Relaxed surfaces of FeB (Cmcm)

Miller indices refer to the conventional cell with roughly a = 2.9 Å, b = 7.5 Å, c = 3.0 Å. A slab's termination, or an adsorbate's site, needn't be the most stable one. Unless it was free, the lattice is the bulk crystal's, which may come from another functional.

A (101) slab (18 B and 18 Fe atoms, net moment 27.6 μB), relaxed in RPBE:
36
Lattice="4.1583 0 0 0 7.5989 0 0 0 22.4561" pbc="T T F"
B 3.657 4.369 7.111
B 1.578 7.03 7.111
Fe 1.61 4.922 7.218
Fe 3.69 6.476 7.218
B 2.649 0.598 7.891
B 0.57 3.202 7.891
Fe 0.597 1.046 8.15
Fe 2.676 2.754 8.15
B 1.566 4.278 9.148
B 3.645 7.121 9.148
Fe 3.672 4.91 9.21
Fe 1.592 6.489 9.21
B 0.548 0.555 10.184
Fe 2.62 1.082 10.169
Fe 0.541 2.718 10.169
B 2.628 3.244 10.184
B 3.68 4.299 11.228
Fe 1.601 4.873 11.228
Fe 3.68 6.526 11.228
B 1.601 7.099 11.228
B 2.654 0.555 12.272
Fe 0.582 1.082 12.287
Fe 2.661 2.718 12.287
B 0.574 3.244 12.272
Fe 3.689 4.91 13.246
Fe 1.61 6.489 13.246
B 1.636 4.278 13.308
B 3.715 7.121 13.308
Fe 2.605 1.046 14.306
Fe 0.526 2.754 14.306
B 0.553 0.598 14.565
B 2.632 3.202 14.565
Fe 1.592 4.922 15.238
Fe 3.671 6.476 15.238
B 3.703 4.369 15.345
B 1.624 7.03 15.345

A (101) slab with O added as an adsorbate (36 B, 36 Fe and 1 O atoms, net moment 55.5 μB), relaxed in RPBE with the first 40 atoms held:
73
Lattice="-8.3167 0 0 -4.1583 -7.5989 0 0 0 22.4561" pbc="T T F"
B -8.818 -3.23 5.861
B -4.659 -3.23 5.861
B -6.739 -0.569 5.861
B -2.58 -0.569 5.861
Fe -6.706 -2.677 5.968
Fe -2.548 -2.677 5.968
Fe -8.785 -1.123 5.968
Fe -4.627 -1.123 5.968
B -9.826 -7.001 6.641
B -5.667 -7.001 6.641
B -7.747 -4.397 6.641
B -3.588 -4.397 6.641
Fe -11.878 -6.553 6.9
Fe -7.72 -6.553 6.9
Fe -9.799 -4.845 6.9
Fe -5.64 -4.845 6.9
B -6.751 -3.321 7.898
B -2.592 -3.321 7.898
B -4.672 -0.478 7.898
B -0.513 -0.478 7.898
Fe -8.803 -2.689 7.96
Fe -4.645 -2.689 7.96
Fe -6.724 -1.11 7.96
Fe -2.566 -1.11 7.96
B -11.927 -7.044 8.934
B -7.768 -7.044 8.934
Fe -9.855 -6.517 8.919
Fe -5.696 -6.517 8.919
Fe -7.775 -4.881 8.919
Fe -3.617 -4.881 8.919
B -9.847 -4.355 8.934
B -5.689 -4.355 8.934
B -8.795 -3.3 9.978
B -4.636 -3.3 9.978
Fe -6.716 -2.726 9.978
Fe -2.557 -2.726 9.978
Fe -8.795 -1.073 9.978
Fe -4.636 -1.073 9.978
B -6.716 -0.5 9.978
B -2.557 -0.5 9.978
B -5.658 -7.056 11.027
B -9.816 -7.046 11.008
Fe -7.729 -6.521 11.029
Fe -3.574 -6.518 11.031
Fe -9.815 -4.879 11.035
Fe -5.648 -4.893 11.043
B -7.74 -4.358 11.016
B -3.582 -4.35 11.018
B -6.679 -3.327 12.049
Fe -8.782 -2.682 12.001
Fe -4.632 -2.694 11.988
Fe -6.704 -1.111 11.985
B -4.605 -0.497 12.04
B -2.517 -3.315 12.051
Fe -2.541 -1.088 12.063
B -0.449 -0.484 12.074
Fe -9.863 -6.545 13.033
Fe -7.793 -4.852 13.045
Fe -3.629 -4.856 13.039
Fe -5.699 -6.525 13.094
B -11.873 -7.014 13.246
B -7.806 -7.018 13.211
B -9.838 -4.399 13.302
B -5.678 -4.385 13.305
Fe -6.716 -2.677 13.966
Fe -2.576 -2.71 13.978
Fe -8.757 -1.14 14.04
Fe -4.648 -1.116 13.984
B -8.751 -3.247 14.082
B -4.612 -3.223 14.09
B -6.664 -0.56 14.085
B -2.67 -0.531 14.367
O -5.836 -7.482 15.031

A (101) slab with O added as an adsorbate (36 B, 36 Fe and 1 O atoms, net moment 55.6 μB), relaxed in RPBE with the first 40 atoms held:
73
Lattice="-8.3167 0 0 -4.1583 -7.5989 0 0 0 22.4561" pbc="T T F"
B -8.818 -3.23 5.861
B -4.659 -3.23 5.861
B -6.739 -0.569 5.861
B -2.58 -0.569 5.861
Fe -6.706 -2.677 5.968
Fe -2.548 -2.677 5.968
Fe -8.785 -1.123 5.968
Fe -4.627 -1.123 5.968
B -9.826 -7.001 6.641
B -5.667 -7.001 6.641
B -7.747 -4.397 6.641
B -3.588 -4.397 6.641
Fe -11.878 -6.553 6.9
Fe -7.72 -6.553 6.9
Fe -9.799 -4.845 6.9
Fe -5.64 -4.845 6.9
B -6.751 -3.321 7.898
B -2.592 -3.321 7.898
B -4.672 -0.478 7.898
B -0.513 -0.478 7.898
Fe -8.803 -2.689 7.96
Fe -4.645 -2.689 7.96
Fe -6.724 -1.11 7.96
Fe -2.566 -1.11 7.96
B -11.927 -7.044 8.934
B -7.768 -7.044 8.934
Fe -9.855 -6.517 8.919
Fe -5.696 -6.517 8.919
Fe -7.775 -4.881 8.919
Fe -3.617 -4.881 8.919
B -9.847 -4.355 8.934
B -5.689 -4.355 8.934
B -8.795 -3.3 9.978
B -4.636 -3.3 9.978
Fe -6.716 -2.726 9.978
Fe -2.557 -2.726 9.978
Fe -8.795 -1.073 9.978
Fe -4.636 -1.073 9.978
B -6.716 -0.5 9.978
B -2.557 -0.5 9.978
B -5.66 -7.058 11.021
B -9.817 -7.042 11.015
Fe -7.726 -6.524 11.028
Fe -3.58 -6.522 11.035
Fe -9.816 -4.88 11.039
Fe -5.651 -4.881 11.021
B -7.741 -4.358 11.014
B -3.579 -4.35 11.023
B -6.678 -3.325 12.042
Fe -8.782 -2.684 12.004
Fe -4.62 -2.689 11.995
Fe -6.695 -1.108 11.984
B -2.523 -3.316 12.069
Fe -2.543 -1.103 12.054
B -4.593 -0.467 12.052
B -0.441 -0.491 12.074
Fe -9.897 -6.539 13.047
Fe -5.697 -6.532 13.022
Fe -7.778 -4.859 13.032
Fe -3.638 -4.842 13.049
B -11.929 -6.998 13.304
B -7.789 -7 13.285
B -9.847 -4.395 13.298
B -5.689 -4.402 13.298
Fe -6.732 -2.693 13.963
Fe -8.774 -1.15 14.049
Fe -4.729 -1.138 13.951
B -8.715 -3.3 14.066
B -4.629 -3.237 14.076
Fe -2.546 -2.703 14.051
B -6.708 -0.575 14.09
B -2.639 -0.4 14.262
O -2.065 -1.058 15.304

A (101) slab (36 B and 36 Fe atoms, net moment 55.2 μB), relaxed in RPBE with the first 40 atoms held:
72
Lattice="-8.3167 0 0 -4.1583 -7.5989 0 0 0 22.4561" pbc="T T F"
B -8.818 -3.23 5.861
B -4.659 -3.23 5.861
B -6.739 -0.569 5.861
B -2.58 -0.569 5.861
Fe -6.706 -2.677 5.968
Fe -2.548 -2.677 5.968
Fe -8.785 -1.123 5.968
Fe -4.627 -1.123 5.968
B -9.826 -7.001 6.641
B -5.667 -7.001 6.641
B -7.747 -4.397 6.641
B -3.588 -4.397 6.641
Fe -11.878 -6.553 6.9
Fe -7.72 -6.553 6.9
Fe -9.799 -4.845 6.9
Fe -5.64 -4.845 6.9
B -6.751 -3.321 7.898
B -2.592 -3.321 7.898
B -4.672 -0.478 7.898
B -0.513 -0.478 7.898
Fe -8.803 -2.689 7.96
Fe -4.645 -2.689 7.96
Fe -6.724 -1.11 7.96
Fe -2.566 -1.11 7.96
B -11.927 -7.044 8.934
B -7.768 -7.044 8.934
Fe -9.855 -6.517 8.919
Fe -5.696 -6.517 8.919
Fe -7.775 -4.881 8.919
Fe -3.617 -4.881 8.919
B -9.847 -4.355 8.934
B -5.689 -4.355 8.934
B -8.795 -3.3 9.978
B -4.636 -3.3 9.978
Fe -6.716 -2.726 9.978
Fe -2.557 -2.726 9.978
Fe -8.795 -1.073 9.978
Fe -4.636 -1.073 9.978
B -6.716 -0.5 9.978
B -2.557 -0.5 9.978
B -9.822 -7.044 11.022
B -5.664 -7.044 11.023
Fe -7.737 -6.517 11.037
Fe -3.578 -6.518 11.037
Fe -9.816 -4.881 11.037
Fe -5.658 -4.881 11.037
B -7.744 -4.355 11.023
B -3.585 -4.355 11.023
Fe -8.789 -2.688 11.996
Fe -4.631 -2.689 11.996
Fe -6.709 -1.111 11.996
Fe -2.552 -1.112 11.995
B -6.683 -3.322 12.059
B -2.524 -3.322 12.059
B -4.603 -0.477 12.059
B -0.446 -0.478 12.06
Fe -9.875 -6.552 13.056
Fe -5.716 -6.554 13.055
Fe -7.795 -4.845 13.055
Fe -3.636 -4.845 13.056
B -11.927 -7.001 13.316
B -7.769 -7 13.316
B -9.848 -4.396 13.316
B -5.689 -4.397 13.315
Fe -6.732 -2.677 13.989
Fe -2.572 -2.675 13.989
Fe -8.812 -1.122 13.989
Fe -4.651 -1.122 13.988
B -8.778 -3.23 14.096
B -4.619 -3.229 14.095
B -6.699 -0.57 14.095
B -2.541 -0.569 14.095
